Relaxed structures from a DFT study of interstitial H near the interface of amorphous HfO2 on amorphous Al2O3

They can include metastable forms and reference structures, such as a clean host or a free molecule. Learned potentials proposed many of the starting structures, and made any amorphous part.

A periodic cell (Al52HHf40O158, charge +1), relaxed in r2SCAN:
251
Lattice="11 0 0 0 11 0 0 0 23.3476" pbc="T T T"
O 0.799 4.537 0.133
Hf 0.074 6.581 0.234
Hf 1.232 9.53 0.339
Hf 4.734 2.299 0.449
O 9.737 3.073 0.449
O 2.456 0.194 0.492
O 3.784 5.463 0.516
O 7.176 7.224 0.659
Hf 4.543 9.993 0.947
Hf 8.198 2.018 1.045
O 1.763 7.631 1.148
O 10.058 8.254 1.143
Hf 8.067 8.936 1.111
O 4.457 7.827 1.307
O 8.519 0.074 1.45
O 7.557 4.878 1.568
O 1.033 1.958 1.667
O 6.321 9.807 1.817
Hf 5.369 5.823 1.854
O 4.45 1.135 1.993
O 5.096 3.751 1.954
O 10.235 5.669 2.001
Hf 0.124 3.797 2.125
O 0.888 9.885 2.334
O 3.437 9.935 2.601
Hf 2.357 0.726 2.754
O 7.098 1.836 2.752
O 1.674 4.422 3.046
Hf 2.927 7.996 3.051
Hf 10.694 8.326 3.142
O 8.459 9.065 3.163
Hf 8.456 5.259 3.329
O 3.938 6.279 3.31
O 9.523 3.422 3.421
O 6.656 6.467 3.435
Hf 7.37 10.889 3.402
Hf 5.278 2.651 3.705
O 1.215 7.173 3.678
O 3.481 1.83 4.123
O 9.426 6.964 4.164
O 1.258 0.858 4.429
O 7.11 4.003 4.372
O 8.95 0.543 4.496
O 4.512 4.243 4.623
Hf 2.602 5.184 4.624
Hf 7.462 7.929 4.73
O 6.36 9.753 4.738
O 3.211 8.557 4.921
O 10.783 9.151 4.957
Hf 8.376 2.504 5.051
O 6.432 1.572 5.183
Hf 10.77 0.102 5.481
O 1.909 3.524 5.562
Hf 5.712 5.554 5.675
O 7.735 6.081 5.778
O 5.737 7.582 5.816
O 1.296 6.055 6.04
Hf 4.62 9.28 6.03
O 4.168 0.26 6.066
Hf 2.624 1.631 6.106
O 10.026 5.064 6.09
Hf 10.497 7.179 6.087
O 10.273 2.085 6.163
O 8.59 8.608 6.208
O 3.792 5.892 6.451
O 1.41 0.018 6.819
O 8.085 3.163 6.91
O 4.33 2.812 7.005
Hf 0.617 4.121 6.999
Hf 5.637 1.228 7.204
O 0.892 8.21 7.306
O 9.897 10.624 7.401
O 7.717 0.812 7.518
O 6.261 5.005 7.537
Hf 8.412 5.097 7.49
Hf 7.918 9.827 7.579
Hf 2.518 6.955 7.664
O 5.874 10.099 7.677
O 1.587 2.423 7.821
O 3.683 8.689 7.831
O 9.586 6.903 7.855
Hf 9.417 1.791 8.08
O 10.056 3.804 8.408
O 1.491 5.311 8.388
Hf 0.638 9.937 8.364
O 3.854 0.77 8.643
Hf 4.864 4.018 8.645
O 5.992 2.346 8.934
O 4.108 5.894 9.299
O 10.992 0.815 9.363
O 8.385 9.229 9.364
Hf 4.276 9.911 9.419
O 8.366 5.469 9.54
Hf 2.207 1.651 9.603
O 3.162 3.51 9.683
O 2.12 10.331 9.744
O 2.18 7.301 9.895
Hf 9.424 7.319 9.864
O 10.973 8.686 9.909
O 8.851 2.173 9.988
O 5.796 8.438 10.007
Hf 2.158 5.234 10.289
O 5.852 10.929 10.409
O 0.765 3.78 10.548
Hf 9.574 4.04 10.519
O 5.605 3.973 10.795
Hf 5.614 1.876 10.883
Hf 4.559 7.109 10.865
O 10.53 6.042 11.003
Hf 7.247 9.592 11.063
O 3.724 1.486 11.223
O 3.632 8.922 11.215
Hf 10.194 0.828 11.29
Hf 1.516 8.87 11.333
O 8.373 7.855 11.492
O 1.289 1.438 11.576
O 8.246 0.259 11.765
O 3.202 5.951 11.992
O 6.145 6.47 12.031
O 10.163 2.682 12.114
O 8.246 4.419 12.052
Al 6.51 4.723 12.068
O 10.989 10.102 12.095
Al 0.872 3.164 12.216
Al 2.752 1.199 12.71
O 6.489 2.071 12.701
Al 10.744 6.263 12.765
O 1.114 7.441 12.822
Al 7.488 7.31 12.972
O 6.828 9.074 12.996
O 0.645 4.764 13.09
O 2.14 10.447 13.21
Al 8.136 1.312 13.33
O 2.254 2.902 13.344
O 4.275 0.622 13.611
O 9.068 6.323 13.563
Al 2.735 6.606 13.609
O 9.836 0.71 13.676
O 6.577 4.55 13.863
Al 0.353 10.65 13.861
Al 8.371 4.519 13.974
O 3.554 8.183 13.984
Al 5.64 1.526 14.183
Al 3.595 10.008 14.244
O 8.644 2.787 14.303
O 7.031 0.453 14.532
O 4.373 5.832 14.47
Al 1.537 4.088 14.659
O 6.753 7.279 14.737
Al 6.839 9.685 14.663
O 0.888 1.187 14.871
Al 10.245 2.1 14.895
Al 4.897 7.497 15.001
Al 5.375 4.571 15.132
O 1.954 5.84 15.058
O 10.836 9.617 15.205
O 10.854 3.792 15.337
O 5.185 9.479 15.304
O 5.229 2.745 15.42
O 8.235 9.152 15.614
O 8.439 5.181 15.789
O 3.122 10.836 15.762
Al 8.22 7.271 15.87
Al 2.216 1.352 16.015
O 2.429 3.202 15.967
O 9.993 7.056 16.202
O 9.684 1.187 16.305
Al 9.342 10.391 16.334
Al 10.277 5.173 16.42
Al 0.07 8.43 16.493
O 4.281 7.301 16.664
Al 2.332 6.261 16.79
O 5.863 4.883 16.869
Al 4.357 10.281 16.991
O 1.639 7.914 17.143
Al 5.536 2.343 17.184
Al 7.644 4.661 17.32
O 0.769 5.493 17.331
O 7.267 2.841 17.355
O 5.378 0.658 17.451
Al 8.542 1.651 17.52
O 7.363 7.141 17.47
O 10.36 9.677 17.627
O 8.039 10.976 17.6
O 2.534 1.554 17.725
Al 2.564 3.392 17.758
Al 5.607 7.575 17.788
O 9.627 4.389 17.935
O 3.222 5.156 17.896
O 5.505 9.283 18.014
O 2.963 10.071 18.18
O 4.448 3.144 18.419
Al 4.932 4.953 18.446
Al 6.812 10.293 18.63
Al 2.126 8.657 18.671
O 1.206 3.535 18.936
Al 0.202 5.035 18.998
O 9.164 2.058 19.092
O 7.641 5.114 19.068
Al 2.709 0.51 19.222
O 5.33 6.555 19.167
Al 8.017 6.992 19.245
Al 10.716 10.385 19.21
O 0.878 0.645 19.523
O 9.728 6.929 19.503
O 7.641 8.906 19.473
Al 8.859 3.846 19.57
O 0.703 9.006 19.678
O 1.129 6.263 19.947
O 3.082 7.919 19.923
O 6.722 0.439 20.096
Al 1.042 2.305 20.185
O 2.791 1.984 20.283
O 5.406 4.414 20.278
Al 8.295 1.271 20.446
Al 4.012 3.21 20.388
Al 0.02 7.569 20.444
O 9.497 10.83 20.416
O 10.305 4.24 20.524
O 3.789 10.644 20.52
Al 2.711 6.316 20.752
O 7.918 3.007 20.886
Al 5.753 6.081 20.975
O 7.276 6.996 20.976
O 3.015 4.543 21.104
Al 3.999 8.886 21.121
Al 5.273 0.321 21.235
Al 7.244 8.73 21.17
O 5.104 2.249 21.438
O 5.671 9.388 21.532
Al 6.444 3.479 21.643
O 4.356 6.971 21.703
O 0.522 2.425 21.892
Al 9.608 10.537 22.134
O 0.063 8.143 22.155
Al 10.43 3.9 22.321
O 8.372 0.917 22.353
O 6.449 5.086 22.41
O 1.964 6.379 22.402
O 8.356 9.325 22.436
H 7.544 0.45 22.564
O 9.485 5.557 22.703
O 3.15 8.981 22.765
Al 2.545 4.586 22.881
O 0.076 10.983 22.914
O 5.285 0.398 23.025
O 2.874 2.824 23.224
Al 1.395 1.592 23.274
O 6.698 2.687 23.317
Al 7.828 5.707 23.343
Al 3.34 7.172 23.345

A periodic cell (Al52HHf40O158, charge +1), relaxed in r2SCAN:
251
Lattice="11 0 0 0 11 0 0 0 23.3476" pbc="T T T"
Al 3.385 7.09 0.056
O 0.753 4.494 0.172
Hf 0.073 6.527 0.278
Hf 4.704 2.21 0.365
O 7.254 7.417 0.425
Hf 1.239 9.428 0.363
O 9.661 3.103 0.52
O 2.43 0.121 0.59
O 3.732 5.381 0.65
Hf 8.179 1.847 0.781
H 5.743 7.624 0.754
Hf 8.154 9.058 1.021
Hf 4.543 10.016 0.994
O 4.8 7.715 1.126
O 10.136 8.295 1.145
O 1.882 7.586 1.225
O 8.682 0.031 1.497
O 7.369 5.081 1.613
O 0.989 1.917 1.703
O 6.376 9.867 1.743
O 5.057 3.552 1.903
O 4.432 1.046 1.973
O 10.147 5.639 2.028
Hf 0.039 3.76 2.151
Hf 5.068 5.525 2.246
O 0.978 9.731 2.454
O 7.037 1.748 2.582
O 3.506 9.895 2.718
Hf 2.397 0.739 2.757
O 1.606 4.444 3.031
Hf 10.46 8.394 3.19
O 8.4 9.043 3.157
Hf 8.373 5.267 3.328
O 3.606 6.544 3.288
Hf 2.544 8.213 3.307
Hf 7.369 10.909 3.399
O 9.497 3.486 3.525
O 6.488 6.435 3.561
Hf 5.34 2.582 3.666
O 0.911 7.187 3.841
O 3.503 1.906 4.102
O 4.549 4.49 4.191
O 9.293 6.971 4.172
O 7.032 3.928 4.353
O 8.985 0.564 4.471
O 1.314 0.845 4.451
Hf 2.511 5.232 4.586
Hf 7.378 7.931 4.735
O 6.271 9.727 4.664
O 10.694 9.207 5.007
O 6.497 1.474 5.095
Hf 8.409 2.503 5.061
O 3.019 8.547 5.19
Hf 10.785 0.148 5.508
O 1.911 3.549 5.545
Hf 5.695 5.548 5.668
O 7.702 6.047 5.763
O 5.674 7.57 5.873
O 4.174 0.288 6.027
Hf 4.609 9.307 6.048
Hf 2.637 1.66 6.095
O 10.052 5.111 6.106
O 1.319 6.071 6.073
Hf 10.537 7.198 6.065
O 10.287 2.107 6.174
O 8.493 8.631 6.206
O 3.786 5.779 6.447
O 1.42 0.053 6.842
O 4.423 2.881 6.849
O 8.088 3.195 6.898
Hf 0.639 4.155 7.019
Hf 5.653 1.25 7.179
O 0.908 8.223 7.318
O 9.901 10.64 7.411
O 7.723 0.842 7.492
Hf 8.424 5.135 7.487
O 6.283 5.048 7.558
Hf 7.925 9.852 7.596
O 5.874 10.128 7.64
Hf 2.559 6.984 7.657
O 1.63 2.467 7.806
O 9.583 6.96 7.834
O 3.712 8.713 7.881
Hf 9.415 1.818 8.095
O 10.07 3.821 8.404
O 1.495 5.363 8.402
Hf 0.649 9.954 8.374
O 3.86 0.825 8.586
Hf 4.864 4.062 8.599
O 5.974 2.381 8.89
O 4.113 5.928 9.275
O 10.995 0.856 9.357
O 8.407 9.258 9.378
Hf 4.284 9.972 9.433
O 8.392 5.504 9.531
Hf 2.208 1.681 9.602
O 3.184 3.536 9.668
O 2.132 10.382 9.739
O 2.225 7.336 9.914
Hf 9.442 7.348 9.86
O 0 8.707 9.918
O 8.837 2.206 9.983
O 5.796 8.489 10.001
Hf 2.175 5.26 10.295
O 5.891 10.983 10.362
O 0.791 3.791 10.536
Hf 9.588 4.071 10.519
O 5.626 4.01 10.756
Hf 4.546 7.159 10.847
Hf 5.617 1.923 10.86
O 10.548 6.059 10.995
Hf 7.253 9.619 11.066
O 3.733 1.482 11.205
O 3.646 8.982 11.221
Hf 10.195 0.852 11.294
Hf 1.532 8.905 11.362
O 8.384 7.88 11.486
O 1.297 1.458 11.572
O 8.249 0.288 11.757
O 8.251 4.444 12.03
Al 6.517 4.767 12.039
O 3.221 5.971 11.989
O 6.145 6.511 12.003
O 10.174 2.711 12.099
O 10.985 10.128 12.091
Al 0.885 3.184 12.212
Al 2.756 1.213 12.707
O 6.472 2.089 12.684
Al 10.755 6.281 12.763
O 1.124 7.46 12.818
Al 7.49 7.334 12.966
O 6.834 9.101 12.99
O 0.66 4.782 13.082
O 2.137 10.453 13.187
Al 8.126 1.337 13.322
O 2.265 2.919 13.337
O 9.077 6.338 13.548
O 4.255 0.643 13.629
Al 2.757 6.609 13.621
O 9.832 0.736 13.663
O 6.582 4.598 13.832
Al 0.349 10.672 13.861
Al 8.372 4.546 13.963
O 3.55 8.2 13.981
Al 5.628 1.549 14.183
Al 3.583 10.018 14.248
O 8.64 2.813 14.282
O 7.026 0.479 14.515
O 4.374 5.869 14.466
Al 1.539 4.087 14.665
O 6.76 7.297 14.725
Al 6.841 9.714 14.661
O 0.884 1.202 14.858
Al 10.235 2.119 14.896
Al 4.904 7.535 15.007
Al 5.388 4.612 15.112
O 1.952 5.84 15.064
O 10.843 9.628 15.194
O 10.848 3.809 15.328
O 5.186 9.498 15.288
O 5.226 2.806 15.373
O 8.242 9.17 15.596
O 8.43 5.198 15.779
O 3.07 10.795 15.768
Al 8.224 7.289 15.866
Al 2.2 1.335 16.029
O 2.411 3.19 15.978
O 9.999 7.067 16.191
O 9.671 1.205 16.302
Al 9.344 10.405 16.329
Al 10.26 5.176 16.425
Al 0.08 8.441 16.487
O 4.32 7.346 16.672
Al 2.284 6.25 16.805
O 5.855 4.891 16.862
Al 4.361 10.289 16.985
Al 5.514 2.393 17.142
O 1.642 7.912 17.157
O 5.303 0.722 17.303
O 7.257 2.846 17.341
Al 7.64 4.659 17.313
O 0.737 5.496 17.356
Al 8.53 1.655 17.537
O 7.383 7.165 17.47
O 10.367 9.681 17.613
O 8.034 10.975 17.578
O 2.48 1.539 17.741
Al 2.534 3.381 17.772
Al 5.635 7.613 17.798
O 9.596 4.379 17.924
O 3.198 5.168 17.891
O 5.558 9.332 18.021
O 2.989 10.053 18.203
O 4.41 3.153 18.397
Al 4.907 4.974 18.434
Al 2.146 8.64 18.696
Al 6.916 10.235 18.677
O 1.177 3.54 18.964
Al 0.164 5.053 19.035
O 9.154 2.06 19.105
O 7.626 5.128 19.054
Al 2.704 0.494 19.241
O 5.321 6.578 19.16
Al 8.057 6.973 19.242
Al 10.721 10.364 19.206
O 9.78 6.851 19.502
O 7.734 8.873 19.486
O 0.882 0.615 19.555
Al 8.826 3.841 19.566
O 0.695 8.975 19.676
O 1.15 6.226 19.999
O 3.069 7.906 19.981
O 6.736 0.42 20.071
Al 1.017 2.289 20.202
O 5.358 4.425 20.246
O 2.769 1.975 20.287
Al 3.99 3.199 20.372
O 9.493 10.817 20.357
Al 8.29 1.288 20.499
Al 0.047 7.54 20.469
O 10.258 4.236 20.553
O 3.791 10.62 20.552
O 7.839 3.032 20.828
Al 2.721 6.282 20.815
Al 5.767 6.086 20.943
O 7.301 6.99 20.949
Al 5.315 0.277 21.212
O 3.008 4.499 21.166
Al 7.318 8.72 21.195
Al 4.017 8.866 21.159
O 5.083 2.224 21.409
O 5.713 9.352 21.503
Al 6.398 3.495 21.617
O 4.354 6.918 21.732
O 0.478 2.405 21.918
Al 9.63 10.689 22.09
O 0.157 8.067 22.196
O 8.54 1.048 22.293
Al 10.375 3.878 22.344
O 6.448 5.102 22.351
O 8.482 9.375 22.379
O 1.984 6.315 22.479
O 9.456 5.567 22.762
O 3.191 8.938 22.841
Al 2.512 4.523 22.933
O 0.146 10.942 22.912
O 5.2 0.345 22.998
O 2.821 2.751 23.249
Al 1.334 1.511 23.296
O 6.628 2.723 23.275
Al 7.743 5.77 23.341

A periodic cell (Al52HHf40O158, charge -1), relaxed in r2SCAN:
251
Lattice="11 0 0 0 11 0 0 0 23.3476" pbc="T T T"
O 0.758 4.62 0.115
Al 7.705 5.609 0.081
Hf 10.887 6.664 0.213
H 6.084 9.171 0.164
O 2.461 0.472 0.403
Hf 4.755 2.272 0.439
Hf 1.369 9.768 0.536
O 9.748 2.997 0.575
O 3.844 5.563 0.554
Hf 8.195 1.793 0.816
O 6.888 7.05 0.775
Hf 4.663 10.043 1.063
O 9.626 8.028 1.185
Hf 7.727 8.907 1.162
O 1.257 7.84 1.392
O 4.328 7.854 1.462
O 8.351 10.898 1.466
O 1.139 2.124 1.713
O 7.463 4.848 1.679
O 5.06 3.73 1.95
Hf 5.394 5.847 1.934
O 4.468 1.087 2.013
O 10.13 5.616 2.038
Hf 0.077 3.86 2.191
O 2.996 9.918 2.308
O 0.483 10.196 2.311
O 6.106 9.791 2.421
O 7.118 1.794 2.638
Hf 2.4 0.867 2.763
Hf 10.638 8.432 2.972
O 1.644 4.547 3.085
Hf 2.867 7.996 3.117
O 8.419 9.089 3.237
Hf 8.469 5.276 3.369
O 3.914 6.301 3.41
Hf 7.409 10.948 3.538
O 9.598 3.492 3.564
O 6.641 6.484 3.555
Hf 5.398 2.667 3.671
O 1.158 7.346 3.915
O 3.591 1.85 4.146
O 9.462 6.998 4.134
O 7.121 3.963 4.386
O 9.093 0.641 4.464
O 1.371 0.915 4.468
O 4.584 4.24 4.631
Hf 2.68 5.125 4.658
Hf 7.603 7.94 4.799
O 3.458 8.817 4.779
O 10.754 9.206 4.905
O 6.548 1.523 5.114
Hf 8.492 2.549 5.074
O 6.8 9.857 5.3
Hf 10.85 0.102 5.433
O 1.973 3.473 5.576
Hf 5.779 5.579 5.636
O 7.817 6.023 5.733
Hf 10.659 7.19 5.939
O 5.838 7.612 5.862
O 10.096 5.003 5.999
O 4.282 0.277 6.096
Hf 2.707 1.616 6.13
O 1.391 5.981 6.084
Hf 4.746 9.292 6.145
O 10.368 2.117 6.204
O 8.791 8.411 6.325
O 3.869 5.937 6.454
O 1.487 0.008 6.815
O 8.132 3.163 6.935
O 4.419 2.829 7.007
Hf 0.651 4.1 6.983
Hf 5.729 1.254 7.204
O 1.016 8.223 7.24
O 9.941 10.617 7.337
Hf 8.514 5.105 7.445
Hf 7.934 9.827 7.395
O 7.786 0.821 7.482
O 6.327 5.026 7.516
Hf 2.575 6.917 7.699
O 1.65 2.412 7.836
O 9.844 6.754 7.832
O 3.735 8.686 7.846
O 5.892 10.164 7.827
Hf 9.478 1.775 8.07
Hf 0.673 9.925 8.318
O 10.113 3.803 8.405
O 1.551 5.278 8.408
Hf 4.949 4.041 8.631
O 3.89 0.816 8.687
O 6.057 2.346 8.946
O 8.357 9.161 9.218
O 0.008 0.793 9.348
O 4.145 5.897 9.287
Hf 4.303 9.949 9.442
O 8.386 5.478 9.497
Hf 2.22 1.66 9.621
O 3.239 3.498 9.688
O 2.135 10.334 9.725
Hf 9.467 7.312 9.764
O 2.242 7.287 9.922
O 0.011 8.677 9.866
O 8.9 2.178 9.971
O 5.79 8.448 10.015
Hf 2.207 5.191 10.292
O 0.817 3.739 10.538
Hf 9.594 4.055 10.49
O 5.837 10.931 10.499
O 5.628 3.988 10.775
Hf 5.571 1.886 10.877
Hf 4.533 7.136 10.86
O 10.549 6.027 10.961
Hf 7.292 9.573 10.976
O 3.631 8.948 11.236
Hf 10.194 0.844 11.272
O 3.695 1.484 11.27
Hf 1.519 8.882 11.326
O 8.41 7.848 11.427
O 1.269 1.424 11.598
O 8.257 0.26 11.715
O 8.251 4.423 12.012
Al 6.524 4.758 12.028
O 3.224 5.928 12.003
O 6.152 6.496 11.996
O 10.16 2.701 12.102
O 10.968 10.091 12.073
Al 0.866 3.16 12.22
Al 2.72 1.191 12.745
O 6.45 2.05 12.686
Al 10.744 6.261 12.723
O 1.113 7.435 12.799
Al 7.512 7.328 12.919
O 6.883 9.083 12.939
O 0.644 4.767 13.075
O 2.111 10.43 13.2
Al 8.104 1.297 13.292
O 2.233 2.9 13.356
O 9.072 6.319 13.522
Al 2.731 6.588 13.611
O 4.212 0.634 13.684
O 9.811 0.708 13.652
O 6.579 4.588 13.816
Al 0.32 10.638 13.845
Al 8.367 4.518 13.935
O 3.514 8.174 13.983
Al 5.616 1.515 14.196
O 8.612 2.781 14.264
Al 3.552 9.99 14.26
O 7.017 0.439 14.496
O 4.363 5.859 14.47
Al 6.827 9.671 14.619
Al 1.514 4.064 14.666
O 6.746 7.3 14.694
O 0.852 1.171 14.865
Al 10.2 2.087 14.887
Al 4.885 7.526 14.996
Al 5.385 4.603 15.093
O 1.934 5.818 15.057
O 5.168 9.475 15.249
O 10.805 9.607 15.189
O 5.221 2.809 15.345
O 10.816 3.783 15.309
O 8.212 9.151 15.598
O 8.402 5.173 15.759
O 3.004 10.731 15.789
Al 8.187 7.275 15.854
Al 2.165 1.3 16.04
O 2.383 3.16 15.978
O 9.96 7.054 16.174
O 9.624 1.186 16.3
Al 9.3 10.389 16.336
Al 10.215 5.147 16.402
Al 0.034 8.431 16.486
O 4.302 7.361 16.665
O 5.842 4.859 16.849
Al 2.236 6.239 16.795
Al 4.316 10.284 17.002
Al 5.477 2.4 17.119
O 5.235 0.735 17.194
O 1.605 7.909 17.151
O 7.229 2.802 17.346
Al 7.627 4.6 17.298
O 0.686 5.49 17.323
O 7.337 7.138 17.449
Al 8.502 1.619 17.561
O 10.344 9.689 17.619
O 7.997 10.943 17.592
O 2.427 1.527 17.753
Al 2.517 3.365 17.773
Al 5.604 7.622 17.797
O 9.547 4.293 17.88
O 3.166 5.166 17.863
O 5.54 9.347 18.02
O 2.949 10.079 18.244
O 4.377 3.152 18.367
Al 4.874 4.959 18.414
Al 2.083 8.665 18.686
Al 6.916 10.197 18.729
O 1.126 3.549 18.916
Al 0.113 5.057 19
O 7.595 5.065 19.04
O 9.156 1.997 19.131
O 5.297 6.561 19.14
Al 8.011 6.904 19.206
Al 10.663 10.362 19.25
Al 2.637 0.544 19.281
O 9.755 6.688 19.294
O 7.746 8.799 19.464
O 0.808 0.64 19.592
Al 8.813 3.787 19.566
O 0.62 8.94 19.659
O 6.719 0.475 20.037
O 1.122 6.229 19.962
O 3.027 7.973 19.976
Al 0.918 2.348 20.205
O 5.323 4.417 20.238
O 2.688 2.076 20.289
Al 10.909 7.467 20.33
O 9.391 10.696 20.393
Al 8.298 1.234 20.548
Al 3.916 3.274 20.462
O 10.267 4.16 20.543
O 3.712 10.748 20.581
O 7.837 2.993 20.845
Al 2.655 6.403 20.824
Al 5.739 6.064 20.939
O 7.28 6.934 20.933
Al 3.963 8.991 21.115
Al 5.304 0.316 21.214
O 2.973 4.653 21.179
Al 7.236 8.667 21.165
O 5.67 9.424 21.182
O 5.032 2.26 21.447
Al 6.39 3.462 21.617
O 4.411 7.026 21.683
O 0.508 2.437 21.963
O 10.649 7.798 21.991
Al 9.46 10.445 22.15
O 8.537 0.958 22.322
Al 10.356 3.882 22.4
O 6.384 5.057 22.37
O 2.023 6.584 22.537
O 8.238 9.227 22.487
O 9.332 5.402 22.784
O 3.246 9.037 22.832
O 0.03 10.575 22.795
O 5.272 0.371 23.014
Al 2.535 4.771 22.964
Al 1.552 1.92 23.315
O 6.668 2.708 23.29
O 2.958 3.039 23.253
Al 3.569 7.251 23.29
